AgICl6 (Fm-3m)

This crystal was derived from AgIF6 (Fm-3m; itself a constructed crystal) by replacing F by Cl.

We optimised the atoms and lattice with plane-wave r2SCAN in our DFT code, keeping the symmetry. We then ran the hybrid HSE06 (our DFT code) on the result. For comparison we relaxed it with PBEsol (our DFT code).

Computing times, on virtual CPUs of a shared AMD EPYC server
Method | k-points | One run
r2SCAN (our DFT code) | 6×6×6 | 51 s on 1 CPU
r2SCAN (VASP) | 6×6×6 | not given
PBEsol (our DFT code) | 6×6×6 | 47 s on 1 CPU
rMGGAC (VASP) | 6×6×6 | not given
SCAN (GPAW) | 6×6×6 | not given
SCAN0 (VASP) | 4×4×4 | not given
HSE06 (our DFT code) | 4×4×4 | 45 s on 2 CPUs
One run is the wall time to compute the 8-atom cell from scratch, at fixed geometry with those k-points, plus any analysis of its bands, orbitals and charges, which differs between methods.

A machine-learned potential finds that this structure, once disturbed, distorts and gains at least 42 meV per atom. Spin-orbit coupling is left out of the properties listed below, though the crystal holds I. The formation energy's elemental references include the I2 molecule.

The crystal is cubic (Fm-3m). Its primitive cell in JSON:
{"lattice_angstrom": [[-3.6309, -5.1349, 3.6309], [3.6309, -5.1349, 3.6309], [0.0, 0.0, 7.2618]], "species": ["Cl", "Cl", "Cl", "Cl", "Cl", "Cl", "Ag", "I"], "fractional": [[0.745, 0.255, 0.255], [0.255, 0.745, 0.745], [0.255, 0.745, 0.255], [0.745, 0.255, 0.745], [0.255, 0.255, 0.745], [0.745, 0.745, 0.255], [0.0, 0.0, 0.0], [0.5, 0.5, 0.5]]}

Band gap (eV): r2SCAN gives 0.26, HSE06 gives 0.59, PBEsol gives 0.00
Formation energy (eV/atom): r2SCAN gives −0.291, PBEsol gives −0.284
Volume per atom (Å³): r2SCAN gives 33.85, PBEsol gives 32.63
Bulk modulus (GPa): PBEsol gives 32

SCAN0 typically makes a semiconductor's gap 0.7 eV too wide. The hybrid SCAN0 in the program VASP disagrees on the band gap, giving 1.26 eV.

At 0 K, PBEsol finds it unstable, with imaginary vibration at the zone centre (down to 41i cm⁻¹).